Relaxed crystal structures

LuV2Fe10 (Immm), relaxed in r2SCAN:
{"group": "Immm", "cell": {"a": 4.786, "b": 8.302, "c": 8.658}, "sites": [["Lu", "2a", 0, 0, 0], ["V", "4i", 0, 0, 0.3564], ["Fe", "4g", 0, 0.3564, 0], ["Fe", "4h", 0, 0.2951, 0.5], ["Fe", "4j", 0.5, 0, 0.227], ["Fe", "8k", 0.25, 0.25, 0.25]]}

LuFe6Ga6 (Immm), relaxed in r2SCAN:
{"group": "Immm", "cell": {"a": 4.996, "b": 8.586, "c": 8.494}, "sites": [["Lu", "2a", 0, 0, 0], ["Ga", "4i", 0, 0, 0.3324], ["Ga", "4g", 0, 0.3442, 0], ["Ga", "4h", 0, 0.3159, 0.5], ["Fe", "4j", 0.5, 0, 0.242], ["Fe", "8k", 0.25, 0.25, 0.25]]}

LuFe6Co4Si2 (Immm), relaxed in r2SCAN:
{"group": "Immm", "cell": {"a": 4.687, "b": 8.406, "c": 8.255}, "sites": [["Lu", "2a", 0, 0, 0], ["Fe", "4i", 0, 0, 0.3564], ["Fe", "4g", 0, 0.3623, 0], ["Si", "4h", 0, 0.2676, 0.5], ["Fe", "4j", 0.5, 0, 0.2153], ["Co", "8k", 0.25, 0.25, 0.25]]}

SmFe10Si2 (Immm), relaxed in r2SCAN:
{"group": "Immm", "cell": {"a": 4.769, "b": 8.485, "c": 8.417}, "sites": [["Sm", "2a", 0, 0, 0], ["Fe", "4i", 0, 0, 0.357], ["Fe", "4g", 0, 0.36, 0], ["Si", "4h", 0, 0.2636, 0.5], ["Fe", "4j", 0.5, 0, 0.2193], ["Fe", "8k", 0.25, 0.25, 0.25]]}

SmFe10Al2 (Immm), relaxed in r2SCAN:
{"group": "Immm", "cell": {"a": 4.817, "b": 8.541, "c": 8.63}, "sites": [["Sm", "2a", 0, 0, 0], ["Fe", "4i", 0, 0, 0.3566], ["Fe", "4g", 0, 0.3603, 0], ["Al", "4h", 0, 0.2704, 0.5], ["Fe", "4j", 0.5, 0, 0.2287], ["Fe", "8k", 0.25, 0.25, 0.25]]}

LuFe10Ge2 (Immm), relaxed in r2SCAN:
{"group": "Immm", "cell": {"a": 4.797, "b": 8.477, "c": 8.467}, "sites": [["Lu", "2a", 0, 0, 0], ["Fe", "4i", 0, 0, 0.3545], ["Fe", "4g", 0, 0.36, 0], ["Ge", "4h", 0, 0.2768, 0.5], ["Fe", "4j", 0.5, 0, 0.2238], ["Fe", "8k", 0.25, 0.25, 0.25]]}

YFe10Ge2 (Immm), relaxed in r2SCAN:
{"group": "Immm", "cell": {"a": 4.797, "b": 8.529, "c": 8.532}, "sites": [["Y", "2a", 0, 0, 0], ["Fe", "4i", 0, 0, 0.356], ["Fe", "4g", 0, 0.3608, 0], ["Ge", "4h", 0, 0.2739, 0.5], ["Fe", "4j", 0.5, 0, 0.2272], ["Fe", "8k", 0.25, 0.25, 0.25]]}

ThFe10Ge2 (Immm), relaxed in r2SCAN:
{"group": "Immm", "cell": {"a": 4.81, "b": 8.594, "c": 8.606}, "sites": [["Th", "2a", 0, 0, 0], ["Fe", "4i", 0, 0, 0.3565], ["Fe", "4g", 0, 0.362, 0], ["Ge", "4h", 0, 0.2658, 0.5], ["Fe", "4j", 0.5, 0, 0.2289], ["Fe", "8k", 0.25, 0.25, 0.25]]}

NdFe10Si2 (Immm), relaxed in r2SCAN:
{"group": "Immm", "cell": {"a": 4.766, "b": 8.534, "c": 8.461}, "sites": [["Nd", "2a", 0, 0, 0], ["Fe", "4i", 0, 0, 0.3579], ["Fe", "4g", 0, 0.3606, 0], ["Si", "4h", 0, 0.2611, 0.5], ["Fe", "4j", 0.5, 0, 0.2227], ["Fe", "8k", 0.25, 0.25, 0.25]]}

YFe10Ge2 (I4/mmm), relaxed in r2SCAN:
{"group": "I4/mmm", "cell": {"a": 4.084, "c": 21.612}, "sites": [["Y", "2a", 0, 0, 0], ["Ge", "4e", 0, 0, 0.4415], ["Fe", "8g", 0, 0.5, 0.1212], ["Fe", "4e", 0, 0, 0.1838], ["Fe", "4e", 0, 0, 0.3156], ["Fe", "4d", 0, 0.5, 0.25]]}

YFe10Ge2 (I4/mmm), relaxed in r2SCAN:
{"group": "I4/mmm", "cell": {"a": 4.085, "c": 42.354}, "sites": [["Fe", "2a", 0, 0, 0], ["Fe", "2b", 0, 0, 0.5], ["Fe", "8g", 0, 0.5, 0.033], ["Fe", "4e", 0, 0, 0.0674], ["Ge", "4e", 0, 0, 0.4326], ["Fe", "8g", 0, 0.5, 0.102], ["Fe", "4e", 0, 0, 0.1349], ["Fe", "4e", 0, 0, 0.3655], ["Fe", "8g", 0, 0.5, 0.1674], ["Ge", "4e", 0, 0, 0.2039], ["Y", "4e", 0, 0, 0.2791]]}
